Relaxed crystal structures

AuBS2 (Cc), relaxed in r2SCAN:
{"group": "Cc", "cell": {"a": 8.039, "b": 7.67, "c": 5.667, "beta": 131.9}, "sites": [["Au", "4a", 0, 0.0461, 0], ["B", "4a", 0.049, 0.3774, 0.4332], ["S", "4a", 0.1077, 0.3988, 0.1517], ["S", "4a", 0.2477, 0.1874, 0.7468]]}

AgBO2 (I-4m2), relaxed in r2SCAN:
{"group": "I-4m2", "cell": {"a": 2.596, "c": 11.6}, "sites": [["B", "2a", 0, 0, 0], ["Ag", "2c", 0, 0.5, 0.25], ["O", "4f", 0, 0.5, 0.0681]]}

CuBS2 (P-42m), relaxed in r2SCAN:
{"group": "P-42m", "cell": {"a": 5.429, "c": 4.975}, "sites": [["B", "1a", 0, 0, 0], ["B", "1c", 0, 0, 0.5], ["Cu", "2e", 0.5, 0, 0], ["S", "4n", 0.1949, 0.1949, 0.2495]]}

CuAlS2 (P-42m), relaxed in r2SCAN:
{"group": "P-42m", "cell": {"a": 5.374, "c": 5.64}, "sites": [["Al", "1a", 0, 0, 0], ["Al", "1c", 0, 0, 0.5], ["Cu", "2e", 0.5, 0, 0], ["S", "4n", 0.2352, 0.2352, 0.2483]]}

CuAlS2 (C222), relaxed in r2SCAN:
{"group": "C222", "cell": {"a": 5.554, "b": 15.463, "c": 5.221}, "sites": [["Cu", "2a", 0, 0, 0], ["Al", "2b", 0, 0.5, 0], ["Cu", "4g", 0, 0.1653, 0], ["Al", "4h", 0, 0.3322, 0.5], ["S", "8l", 0.2632, 0.0831, 0.2513], ["S", "4k", 0.25, 0.25, 0.7429]]}

CuBO2 (I-4), relaxed in r2SCAN:
{"group": "I-4", "cell": {"a": 3.968, "c": 18.873}, "sites": [["B", "2a", 0, 0, 0], ["B", "4f", 0, 0.5, 0.9221], ["O", "8g", 0.2411, 0.1628, 0.0476], ["O", "4f", 0, 0.5, 0.8464], ["Cu", "2d", 0, 0.5, 0.75], ["Cu", "4e", 0, 0, 0.1632]]}

AgBS2 (I-42d), relaxed in r2SCANh:
{"group": "I-42d", "cell": {"a": 5.502, "c": 8.507}, "sites": [["Ag", "4a", 0, 0, 0], ["B", "4b", 0, 0, 0.5], ["S", "8d", 0.3405, 0.25, 0.125]]}
